Relaxed surfaces of Cu3Sn (Cmcm)

Miller indices refer to the conventional cell with roughly a = 5.5 Å, b = 38.2 Å, c = 4.3 Å. A slab's termination, or an adsorbate's site, needn't be the most stable one. Unless it was free, the lattice is the bulk crystal's, which may come from another functional.

A (010) slab with F added as an adsorbate (Cu48FSn16), relaxed in r2SCAN with the first 32 atoms held:
65
Lattice="4.2796 5.4653 0 -4.2796 5.4653 0 0 0 31.9822" pbc="T T F"
Sn -3.21 5.465 5.797
Sn 1.07 5.465 5.797
Cu 1.07 2.733 6.261
Cu 1.07 8.198 6.261
Cu -1.07 4.106 6.79
Cu 3.21 4.106 6.79
Cu -1.07 6.825 6.79
Cu 3.21 6.825 6.79
Cu -3.21 4.166 8.286
Cu 1.07 4.166 8.286
Cu -3.21 6.765 8.286
Cu 1.07 6.765 8.286
Cu -1.07 5.465 8.98
Cu 3.21 5.465 8.98
Sn -1.07 2.733 9.146
Sn -1.07 8.198 9.146
Sn -3.21 5.465 10.709
Sn 1.07 5.465 10.709
Cu 1.07 2.733 10.901
Cu 1.07 8.198 10.901
Cu -1.07 1.436 11.593
Cu -1.07 4.03 11.593
Cu -1.07 6.901 11.593
Cu -1.07 9.495 11.593
Cu 1.07 1.436 13.094
Cu 1.07 4.03 13.094
Cu 1.07 6.901 13.094
Cu 1.07 9.495 13.094
Cu -1.07 2.733 13.785
Cu -1.07 8.198 13.785
Sn -1.07 5.465 13.977
Sn 3.21 5.465 13.977
Sn 1.07 2.733 15.502
Sn 1.071 8.198 15.5
Cu -3.209 5.47 15.721
Cu 1.07 5.461 15.721
Cu -1.068 4.115 16.397
Cu 3.209 4.109 16.401
Cu -1.07 6.822 16.401
Cu 3.212 6.816 16.397
Cu 1.075 1.398 17.9
Cu 1.075 4.068 17.9
Cu 1.069 6.858 17.884
Cu 1.069 9.538 17.884
Cu -1.071 2.733 18.594
Cu -1.066 8.198 18.617
Sn -1.065 5.459 18.754
Sn 3.214 5.472 18.754
Sn 1.075 2.733 20.299
Sn 1.079 8.198 20.299
Cu -3.201 5.452 20.488
Cu 1.078 5.478 20.488
Cu 3.221 4.158 21.145
Cu -1.058 6.772 21.145
Cu -1.056 4.134 21.182
Cu 3.224 6.796 21.182
Cu 1.1 4.227 22.62
Cu -3.179 6.704 22.62
Cu -3.172 4.092 22.69
Cu 1.108 6.838 22.69
Cu -0.975 8.198 23.169
Cu -1.14 2.733 23.292
Sn 3.232 5.433 23.637
Sn -1.048 5.498 23.637
F 0.812 2.733 24.074

A (010) slab with F added as an adsorbate (Cu48FSn16), relaxed in r2SCAN with the first 32 atoms held:
65
Lattice="4.2796 5.4653 0 -4.2796 5.4653 0 0 0 31.9822" pbc="T T F"
Sn -1.07 5.465 5.811
Sn 3.21 5.465 5.811
Cu -1.07 2.733 6.247
Cu -1.07 8.198 6.247
Cu 1.07 1.382 6.785
Cu 1.07 4.083 6.785
Cu 1.07 6.848 6.785
Cu 1.07 9.548 6.785
Cu -1.07 4.154 8.283
Cu 3.21 4.154 8.283
Cu -1.07 6.777 8.283
Cu 3.21 6.777 8.283
Cu -3.21 5.465 8.937
Cu 1.07 5.465 8.937
Sn 1.07 2.733 9.184
Sn 1.07 8.198 9.184
Sn -1.07 5.465 10.686
Sn 3.21 5.465 10.686
Cu -1.07 2.733 10.933
Cu -1.07 8.198 10.933
Cu 1.07 1.375 11.6
Cu 1.07 4.09 11.6
Cu 1.07 6.84 11.6
Cu 1.07 9.556 11.6
Cu -1.07 4.131 13.09
Cu 3.21 4.131 13.09
Cu -1.07 6.799 13.09
Cu 3.21 6.799 13.09
Cu -3.21 5.465 13.805
Cu 1.07 5.465 13.805
Sn 1.07 2.733 13.958
Sn 1.07 8.198 13.958
Sn -1.078 5.466 15.504
Sn 3.218 5.466 15.504
Cu -1.07 2.733 15.696
Cu -1.07 8.199 15.696
Cu 1.07 1.456 16.395
Cu 1.07 4.028 16.379
Cu 1.07 6.903 16.377
Cu 1.07 9.478 16.391
Cu -1.065 1.441 17.898
Cu -1.074 4.026 17.898
Cu -1.075 6.907 17.898
Cu -1.065 9.491 17.898
Cu 1.07 2.749 18.605
Cu 1.07 8.183 18.597
Sn -3.21 5.466 18.739
Sn 1.07 5.466 18.71
Sn -1.074 2.734 20.347
Sn -1.066 8.2 20.347
Cu -1.064 5.467 20.432
Cu 3.204 5.467 20.432
Cu -3.21 4.167 21.142
Cu 1.07 4.175 21.142
Cu 1.07 6.748 21.146
Cu -3.21 6.779 21.138
Cu -1.075 4.124 22.678
Cu 3.214 4.124 22.678
Cu -1.076 6.809 22.677
Cu 3.216 6.809 22.677
Cu 1.07 2.736 23.159
Cu 1.07 8.197 23.154
Sn 1.07 5.466 23.641
Sn -3.21 5.467 23.666
F -3.21 5.481 25.614
